Relaxed structures: In0.5625Al0.4375As0.4375P0.5625/In0.5Al0.3125Ga0.1875As on InP(110)

Each layer is strained to the substrate's lattice, and an alloy is one quasirandom cell.

A superlattice of the two layers (Al24As46Ga6In34P18), relaxed in r2SCAN:
128
Lattice="8.3226 0 0 0 11.77 0 0 0 32.7423" pbc="T T T"
As 6.237 4.298 0.874
As 2.085 4.328 1.01
In 0 5.869 1.005
In 4.16 5.894 0.964
P 6.33 10.351 1.041
Al 8.267 11.723 1.028
In 4.192 11.766 1.041
As 1.979 10.311 1.151
As 8.309 1.244 3.135
P 4.168 1.46 3.116
In 6.262 2.896 3.088
As 4.072 7.477 3.059
In 6.308 8.879 3.141
In 2.057 2.872 3.175
As 0.105 7.311 3.188
Al 2.028 8.861 3.16
P 6.338 4.506 5.078
P 1.989 10.223 5.129
In 4.13 11.687 5.13
P 1.977 4.396 5.249
Al 0.021 5.823 5.15
In 4.136 5.883 5.155
P 6.33 10.34 5.246
Al 0.026 11.643 5.196
In 6.289 2.845 7.033
As 8.313 7.458 7.004
P 0.11 1.349 7.092
P 4.057 1.537 7.089
Al 2.042 2.836 7.069
P 4.171 7.591 7.081
Al 2.09 8.826 7.063
Al 6.237 8.882 7.113
As 2.087 4.289 9.039
P 6.336 10.32 9.025
Al 8.309 11.696 9.037
As 6.228 4.408 9.124
In 0.036 5.903 9.107
In 4.119 5.965 9.059
As 1.98 10.211 9.12
In 4.163 11.75 9.125
As 8.313 1.222 11.152
P 4.173 1.425 11.233
In 2.067 2.864 11.242
In 6.26 2.886 11.245
As 4.069 7.494 11.182
Al 2.033 8.869 11.211
In 6.31 8.9 11.185
As 0.115 7.326 11.294
P 6.337 4.512 13.223
In 4.137 5.876 13.249
P 1.99 10.227 13.173
Al 0.029 11.649 13.23
P 1.996 4.392 13.319
Al 0.033 5.825 13.252
P 6.334 10.329 13.32
In 4.131 11.683 13.268
P 0.111 1.447 15.034
As 0.002 7.454 15.112
Al 2.116 8.827 15.103
Al 2.063 2.862 15.16
In 6.267 2.853 15.165
P 4.162 7.531 15.2
Al 6.209 8.834 15.163
P 4.06 1.497 15.274
As 2.188 10.331 17.056
In 8.321 0.025 17.167
Al 4.151 0.051 17.173
As 2.078 4.273 17.185
In 0.002 5.888 17.22
In 4.153 5.916 17.213
As 6.128 10.299 17.164
As 6.236 4.324 17.331
As 4.148 1.46 19.235
Al 2.112 2.917 19.232
Ga 6.2 8.925 19.23
As 0 1.581 19.315
Ga 6.196 2.897 19.324
As 8.221 7.514 19.26
In 2.117 8.915 19.26
As 4.261 7.393 19.385
As 2.185 4.426 21.168
As 6.237 10.438 21.182
Al 4.19 0.068 21.276
Al 8.285 0.08 21.264
Al 4.192 5.845 21.291
In 8.282 5.842 21.272
As 2.076 10.561 21.299
As 6.13 4.312 21.351
As 8.216 1.475 23.282
In 2.111 2.901 23.324
As 4.162 7.262 23.28
In 2.117 8.9 23.334
In 6.21 8.894 23.327
As 4.267 1.372 23.375
Ga 6.208 2.884 23.372
As 0.004 7.374 23.376
Al 4.194 0.053 25.471
In 8.29 0.06 25.508
As 6.241 4.212 25.457
As 2.076 4.314 25.538
In 4.194 5.844 25.488
In 8.285 5.85 25.485
As 6.131 10.316 25.547
As 2.191 10.425 25.459
As 4.156 1.487 27.492
Al 2.112 2.92 27.54
Ga 6.213 2.894 27.544
As 8.222 7.492 27.519
As 4.275 7.366 27.634
In 2.121 8.896 27.584
Ga 6.211 8.894 27.554
As 0.008 1.592 27.664
Al 4.196 0.063 29.512
As 2.186 4.43 29.472
In 8.286 5.841 29.542
As 6.244 10.439 29.477
Al 8.289 0.075 29.605
As 6.149 4.307 29.577
Al 4.205 5.847 29.569
As 2.082 10.555 29.624
As 4.178 7.328 31.525
As 4.268 1.413 31.558
In 2.08 2.863 31.593
Ga 6.239 2.876 31.609
As 8.322 7.38 31.64
In 6.242 8.938 31.648
As 8.216 1.371 31.706
In 2.098 8.907 31.672
